Relaxed structures: Pnnm FeAs2(101) on C2/c Ba2ZnO3(001)

2 cells of FeAs2(101) on 2 of Ba2ZnO3(001), with [10-1] along [100]; the film is strained by −2.8% and −4.8% in the plane and +1.1% along its normal. The learned potential PET-MAD placed the film on the substrate, for up to three pairs of terminations. DFT then relaxed up to 6 Å on each side of the interface, with the rest of the substrate held and the rest of the film rigid, and the same atoms of each slab alone.

The interface (72 As, 24 Ba, 36 Fe, 36 O and 12 Zn atoms), relaxed in r2SCAN+rVV10:
180
Lattice="5.8028 0 0 0 11.3282 0 0 0 56" pbc="T T F"
O 0.705 4.355 7.613
O 3.606 10.02 7.613
Ba 3.178 4.28 7.928
Ba 0.277 9.944 7.928
O 2.915 1.947 8.777
O 0.014 7.611 8.777
Zn 3.253 0.021 8.946
Zn 0.351 5.685 8.946
Ba 0.329 2.322 8.988
Ba 3.23 7.986 8.988
O 4.865 4.572 10.106
O 2.006 5.615 10.072
O 1.963 10.236 10.106
O 4.907 11.279 10.072
Zn 3.605 5.649 11.191
Zn 0.703 11.313 11.191
Ba 3.586 2.306 11.376
Ba 0.684 7.97 11.376
O 0.956 1.919 11.588
O 3.857 7.583 11.588
Ba 0.692 4.479 12.298
Ba 3.593 10.143 12.298
O 3.439 4.546 12.833
O 0.537 10.21 12.833
O 3.748 1.118 13.694
O 0.846 6.782 13.694
Ba 0.7 1.177 14.207
Ba 3.602 6.841 14.207
O 0.402 3.725 14.93
O 3.303 9.389 14.93
Ba 3.605 3.339 15.177
Ba 0.704 9.003 15.177
Zn 0.693 5.641 15.31
Zn 3.594 11.305 15.31
O 2.332 1.077 16.397
O 2.332 5.631 16.397
O 5.234 6.741 16.397
O 5.234 11.295 16.397
Zn 3.972 5.641 17.484
Zn 1.07 11.305 17.484
Ba 1.06 3.339 17.617
Ba 3.961 9.003 17.617
O 4.263 3.725 17.864
O 1.361 9.389 17.864
Ba 3.964 1.177 18.587
Ba 1.063 6.841 18.587
O 0.917 1.118 19.099
O 3.818 6.782 19.099
O 1.226 4.546 19.961
O 4.127 10.21 19.961
Ba 3.959 4.495 20.488
Ba 1.049 10.151 20.502
O 3.728 1.914 21.163
O 0.862 7.601 21.191
Ba 1.05 2.346 21.347
Ba 3.968 7.987 21.402
Zn 1.065 5.683 21.618
Zn 3.936 11.316 21.602
O 5.571 4.59 22.653
O 2.637 10.252 22.732
O 5.518 11.254 22.75
O 2.639 5.719 22.814
Zn 1.413 0.175 23.741
O 1.764 2.051 23.775
Ba 4.365 2.284 23.778
Zn 4.38 5.767 23.788
O 4.778 7.647 23.841
Ba 1.423 8 23.898
Ba 1.504 4.257 24.854
Ba 4.264 9.904 24.879
O 4.26 4.455 25.251
O 1.087 10.495 25.384
As 3.622 1.316 26.9
Fe 4.412 4.88 27.001
As 3.553 7.078 27
As 0.804 11.291 27.061
As 0.658 5.745 27.501
Fe 1.67 2.052 27.727
As 5.34 2.788 27.863
Fe 1.591 7.737 27.853
Fe 4.502 10.727 27.859
As 5.303 8.589 28.035
As 2.498 4.158 28.148
As 2.426 9.833 28.155
As 5.126 5.722 29.717
As 5.191 0.053 29.847
As 2.28 1.344 29.755
As 2.297 7.009 29.825
Fe 0.146 2.156 30.186
Fe 0.136 7.791 30.235
Fe 3.035 4.946 30.336
Fe 3.045 10.616 30.279
As 3.877 2.907 30.702
As 0.971 4.186 30.706
As 3.877 8.576 30.738
As 0.971 9.83 30.745
As 3.832 0.078 32.331
As 0.939 1.361 32.325
As 3.832 5.742 32.331
As 0.939 7.025 32.325
Fe 4.635 2.135 32.799
Fe 1.732 4.966 32.798
Fe 4.635 7.799 32.799
Fe 1.732 10.631 32.798
As 2.527 2.91 33.269
As 5.432 4.193 33.266
As 2.527 8.575 33.269
As 5.432 9.857 33.266
As 2.498 0.078 34.871
As 5.407 1.361 34.865
As 2.498 5.742 34.871
As 5.407 7.025 34.865
Fe 3.301 2.135 35.339
Fe 0.398 4.966 35.338
Fe 3.301 7.799 35.339
Fe 0.398 10.631 35.338
As 1.193 2.91 35.809
As 4.098 4.193 35.806
As 1.193 8.575 35.809
As 4.098 9.857 35.806
As 1.164 0.078 37.411
As 4.073 1.361 37.405
As 1.164 5.742 37.411
As 4.073 7.025 37.405
Fe 1.967 2.135 37.879
Fe 4.867 4.966 37.877
Fe 1.967 7.799 37.879
Fe 4.867 10.631 37.877
As 5.662 2.91 38.349
As 2.764 4.193 38.345
As 5.662 8.575 38.349
As 2.764 9.857 38.345
As 2.739 1.361 39.945
As 2.739 7.025 39.945
As 5.633 0.078 39.951
As 5.633 5.742 39.951
Fe 0.633 2.135 40.419
Fe 3.533 4.966 40.417
Fe 0.633 7.799 40.419
Fe 3.533 10.631 40.417
As 4.328 2.91 40.889
As 1.43 4.193 40.885
As 4.328 8.575 40.889
As 1.43 9.857 40.885
As 4.299 0.078 42.49
As 1.405 1.361 42.485
As 4.299 5.742 42.49
As 1.405 7.025 42.485
Fe 5.101 2.135 42.959
Fe 2.199 4.966 42.957
Fe 5.101 7.799 42.959
Fe 2.199 10.631 42.957
As 2.994 2.91 43.429
As 0.096 4.193 43.425
As 2.994 8.575 43.429
As 0.096 9.857 43.425
As 2.941 0.088 45.047
As 0.042 1.35 45.043
As 2.941 5.752 45.047
As 0.042 7.014 45.043
Fe 3.773 2.129 45.462
Fe 0.87 4.975 45.462
Fe 3.773 7.793 45.462
Fe 0.87 10.639 45.462
As 1.663 2.915 45.948
As 4.563 4.189 45.949
As 1.663 8.579 45.948
As 4.563 9.853 45.949
As 1.532 0.092 47.769
As 4.435 1.346 47.765
As 1.532 5.756 47.769
As 4.435 7.01 47.765
Fe 2.364 2.18 47.95
Fe 2.364 7.844 47.95
Fe 5.265 4.925 47.953
Fe 5.265 10.589 47.953
As 0.325 2.941 48.46
As 3.228 4.162 48.467
As 0.325 8.605 48.46
As 3.228 9.826 48.467

The strained slab of Pnnm FeAs2(101) alone (72 As and 36 Fe atoms), relaxed in r2SCAN+rVV10:
108
Lattice="5.8028 0 0 0 11.3282 0 0 0 34.56" pbc="T T F"
As 0.659 0.102 6.618
As 3.561 1.362 6.61
As 0.659 5.766 6.618
As 3.561 7.027 6.61
Fe 1.528 2.082 7.21
Fe 4.428 5.046 7.212
Fe 1.528 7.746 7.21
Fe 4.428 10.71 7.212
As 5.256 2.933 7.459
As 2.354 4.194 7.462
As 5.256 8.597 7.459
As 2.354 9.858 7.462
As 5.16 0.095 9.201
As 2.26 1.367 9.197
As 5.16 5.759 9.201
As 2.26 7.031 9.197
Fe 0.143 2.159 9.665
Fe 3.043 4.967 9.664
Fe 0.143 7.824 9.665
Fe 3.043 10.631 9.664
As 3.868 2.923 10.123
As 0.966 4.203 10.122
As 3.868 8.587 10.123
As 0.966 9.867 10.122
As 3.83 0.089 11.734
As 0.937 1.373 11.728
As 3.83 5.754 11.734
As 0.937 7.037 11.728
Fe 4.633 2.147 12.202
Fe 1.73 4.978 12.2
Fe 4.633 7.811 12.202
Fe 1.73 10.642 12.2
As 2.525 2.922 12.672
As 5.431 4.204 12.668
As 2.525 8.586 12.672
As 5.431 9.868 12.668
As 2.496 0.089 14.274
As 5.405 1.373 14.268
As 2.496 5.754 14.274
As 5.405 7.037 14.268
Fe 3.299 2.147 14.742
Fe 0.396 4.978 14.74
Fe 3.299 7.811 14.742
Fe 0.396 10.642 14.74
As 1.191 2.922 15.212
As 4.097 4.204 15.208
As 1.191 8.586 15.212
As 4.097 9.868 15.208
As 1.162 0.089 16.814
As 4.072 1.373 16.808
As 1.162 5.754 16.814
As 4.072 7.037 16.808
Fe 1.965 2.147 17.281
Fe 4.865 4.978 17.28
Fe 1.965 7.811 17.281
Fe 4.865 10.642 17.28
As 2.763 4.204 17.748
As 2.763 9.868 17.748
As 5.66 2.922 17.752
As 5.66 8.586 17.752
As 2.737 1.373 19.347
As 2.737 7.037 19.347
As 5.631 0.089 19.353
As 5.631 5.754 19.353
Fe 0.631 2.147 19.821
Fe 3.531 4.978 19.82
Fe 0.631 7.811 19.821
Fe 3.531 10.642 19.82
As 4.326 2.922 20.291
As 1.429 4.204 20.288
As 4.326 8.586 20.291
As 1.429 9.868 20.288
As 4.297 0.089 21.893
As 1.403 1.373 21.887
As 4.297 5.754 21.893
As 1.403 7.037 21.887
Fe 5.1 2.147 22.361
Fe 2.197 4.978 22.36
Fe 5.1 7.811 22.361
Fe 2.197 10.642 22.36
As 2.992 2.922 22.831
As 0.095 4.204 22.828
As 2.992 8.586 22.831
As 0.095 9.868 22.828
As 2.939 0.1 24.449
As 0.041 1.362 24.446
As 2.939 5.764 24.449
As 0.041 7.026 24.446
Fe 3.771 2.14 24.864
Fe 0.868 4.986 24.864
Fe 3.771 7.804 24.864
Fe 0.868 10.65 24.864
As 1.662 2.926 25.351
As 4.561 4.2 25.352
As 1.662 8.591 25.351
As 4.561 9.865 25.352
As 1.531 0.103 27.172
As 4.433 1.358 27.168
As 1.531 5.768 27.172
As 4.433 7.022 27.168
Fe 2.362 2.191 27.352
Fe 5.264 4.937 27.356
Fe 2.362 7.855 27.352
Fe 5.264 10.601 27.356
As 0.323 2.952 27.862
As 3.227 4.174 27.869
As 0.323 8.616 27.862
As 3.227 9.838 27.869
